Relaxed surfaces of BeZn3Se4 (I-42m)

Miller indices refer to the conventional cell with roughly a = 5.5 Å, c = 11.0 Å. A slab's termination, or an adsorbate's site, needn't be the most stable one. Unless it was free, the lattice is the bulk crystal's, which may come from another functional.

A (110) slab (3 Be, 12 Se and 9 Zn atoms), relaxed in r2SCAN+rVV10 with the first 8 atoms held:
24
Lattice="6.7454 0 0 -2.2287 6.3666 0 0 0 23.8208" pbc="T T F"
Se 3.322 2.429 10.873
Zn 3.373 0 10.996
Zn -1.114 3.183 10.996
Se -1.165 5.612 11.119
Be 0 0 12.948
Se -0.006 2.246 12.948
Zn 2.258 3.183 12.948
Se 2.395 5.63 12.948
Se -1.233 5.66 6.839
Se 3.206 2.511 7.084
Zn 3.052 0.199 7.55
Zn 5.337 3.421 7.55
Se 0.147 2.424 9.049
Be 2.277 3.17 8.985
Se 2.277 5.427 9.049
Zn -2.185 6.336 8.977
Se -1.13 5.587 14.733
Se 3.344 2.413 15.016
Zn -1.067 3.16 14.986
Zn 1.181 6.329 14.986
Zn 6.441 0.216 16.405
Be 1.969 3.389 16.387
Se 0.093 2.496 17.018
Se 2.192 5.454 17.018

A (102) slab (6 Be, 24 Se and 18 Zn atoms), relaxed in r2SCAN+rVV10:
48
Lattice="5.5197 0 0 0 15.5864 0 0 0 23.9052" pbc="T T F"
Se 1.368 3.925 6.81
Se 1.423 7.961 6.906
Se 1.476 11.545 6.922
Se 1.187 15.563 7.037
Zn 2.443 1.932 7.55
Zn 2.449 5.913 7.52
Be 2.459 9.738 7.568
Zn 2.443 13.618 7.553
Zn 0.126 3.899 8.895
Zn 0.094 7.805 8.939
Zn 0.088 11.687 8.907
Se 4.315 1.847 9.047
Se 4.122 9.753 8.958
Se 4.296 13.739 9.05
Be 0.073 15.578 8.954
Se 4.168 5.835 9.173
Se 1.371 0.007 10.836
Se 1.535 4.003 10.926
Zn 2.849 1.948 11.014
Be 2.845 5.835 11.012
Se 1.541 7.674 10.953
Zn 2.829 9.744 11.037
Se 1.342 11.672 11.043
Zn 2.832 13.621 11.031
Zn 0.072 3.895 12.874
Se 4.102 5.844 12.862
Zn 0.069 7.771 12.868
Be 0.085 11.68 12.893
Zn 0.089 15.568 12.891
Se 4.301 9.841 12.952
Se 4.295 13.512 12.979
Se 4.131 1.922 13.069
Se 1.408 11.68 14.733
Se 1.555 0.082 14.858
Se 1.536 3.776 14.855
Se 1.362 7.763 14.947
Be 2.833 1.937 14.951
Zn 2.848 5.828 14.998
Zn 2.854 9.711 14.966
Zn 2.886 13.616 15.01
Be 5.219 7.777 16.337
Zn 5.203 3.897 16.352
Zn 5.209 11.603 16.385
Zn 5.203 15.584 16.356
Se 3.947 1.953 16.868
Se 4.236 5.97 16.983
Se 4.183 9.554 17
Se 4.128 13.591 17.095
